Relaxed crystal structures

Sr2TeI2 (R-3m), relaxed in r2SCAN+rVV10:
{"group": "R-3m", "cell": {"a": 4.727, "c": 32.461}, "sites": [["Sr", "6c", 0, 0, 0.3927], ["Te", "3a", 0, 0, 0], ["I", "6c", 0, 0, 0.2182]]}

BiTeI (P3m1), relaxed in r2SCAN+rVV10:
{"group": "P3m1", "cell": {"a": 4.357, "c": 7.012}, "sites": [["Bi", "1a", 0, 0, 0], ["Te", "1c", "2/3", "1/3", 0.7574], ["I", "1b", "1/3", "2/3", 0.2995]]}

AuTeI (P21/c), relaxed in r2SCAN+rVV10:
{"group": "P2_1/c", "cell": {"a": 9.148, "b": 6.433, "c": 7.395, "beta": 111}, "sites": [["Au", "4e", 0.8791, 0.2514, 0.0339], ["Te", "4e", 0.1414, 0.049, 0.2201], ["I", "4e", 0.6285, 0.4477, 0.7796]]}

ScTeI (Pmmn), relaxed in r2SCAN+rVV10:
{"group": "Pmmn", "origin": 2, "cell": {"a": 4.084, "b": 5.824, "c": 8.487}, "sites": [["Sc", "2b", 0.25, 0.75, 0.1288], ["Te", "2a", 0.25, 0.25, 0.1158], ["I", "2a", 0.25, 0.25, 0.6305]]}

AsTeI (C2/m), relaxed in r2SCAN+rVV10:
{"group": "C2/m", "cell": {"a": 13.77, "b": 4.055, "c": 9.093, "beta": 131}, "sites": [["As", "4i", 0.3694, 0, 0.2372], ["Te", "4i", 0.3107, 0, 0.8956], ["I", "4i", 0.079, 0, 0.3596]]}

SbAsTe2I2 (Cm), relaxed in r2SCAN+rVV10:
{"group": "Cm", "cell": {"a": 13.784, "b": 4.145, "c": 9.234, "beta": 129.79}, "sites": [["As", "2a", 0.366, 0, 0.23], ["Sb", "2a", 0.6311, 0, 0.7477], ["Te", "2a", 0.3307, 0, 0.914], ["Te", "2a", 0.6926, 0, 0.1083], ["I", "2a", 0.0805, 0, 0.3691], ["I", "2a", 0.9208, 0, 0.6441]]}

RhTeI (C2/m), relaxed in r2SCAN+rVV10:
{"group": "C2/m", "cell": {"a": 12.895, "b": 3.848, "c": 6.938, "beta": 100.75}, "sites": [["Rh", "4i", 0.2481, 0, 0.2561], ["Te", "4i", 0.3546, 0, 0.6113], ["I", "4i", 0.127, 0, 0.8774]]}

CoRhTe2I2 (Cm), relaxed in r2SCAN+rVV10:
{"group": "Cm", "cell": {"a": 12.862, "b": 3.784, "c": 6.802, "beta": 100.67}, "sites": [["Co", "2a", 0.249, 0, 0.255], ["Rh", "2a", 0.7512, 0, 0.7443], ["Te", "2a", 0.3538, 0, 0.6053], ["Te", "2a", 0.6472, 0, 0.3815], ["I", "2a", 0.1263, 0, 0.8902], ["I", "2a", 0.8679, 0, 0.1335]]}

SbAs2Te3I3 (C2/m), relaxed in r2SCAN+rVV10:
{"group": "C2/m", "cell": {"a": 41.47, "b": 4.118, "c": 9.19, "beta": 130.46}, "sites": [["As", "4i", 0.1211, 0, 0.2213], ["As", "4i", 0.4573, 0, 0.2417], ["Sb", "4i", 0.7904, 0, 0.2572], ["Te", "4i", 0.1015, 0, 0.884], ["Te", "4i", 0.4374, 0, 0.9033], ["Te", "4i", 0.7763, 0, 0.9102], ["I", "4i", 0.025, 0, 0.3541], ["I", "4i", 0.6904, 0, 0.3474], ["I", "4i", 0.3643, 0, 0.3833]]}

SbAsTe2I2 (Cm), relaxed in r2SCAN+rVV10:
{"group": "Cm", "cell": {"a": 14.299, "b": 4.151, "c": 7.23, "beta": 101.17}, "sites": [["As", "2a", 0.249, 0, 0.271], ["Sb", "2a", 0.753, 0, 0.732], ["Te", "2a", 0.3733, 0, 0.6024], ["Te", "2a", 0.6335, 0, 0.3508], ["I", "2a", 0.1068, 0, 0.8462], ["I", "2a", 0.8896, 0, 0.1361]]}

SbAsTe2I2 (C2/m), relaxed in r2SCAN+rVV10:
{"group": "C2/m", "cell": {"a": 13.856, "b": 4.148, "c": 18.45, "beta": 130.13}, "sites": [["As", "4i", 0.3651, 0, 0.1143], ["Te", "4i", 0.3084, 0, 0.9472], ["I", "4i", 0.0692, 0, 0.1723], ["Sb", "4i", 0.3726, 0, 0.6274], ["Te", "4i", 0.3252, 0, 0.4528], ["I", "4i", 0.0909, 0, 0.6894]]}
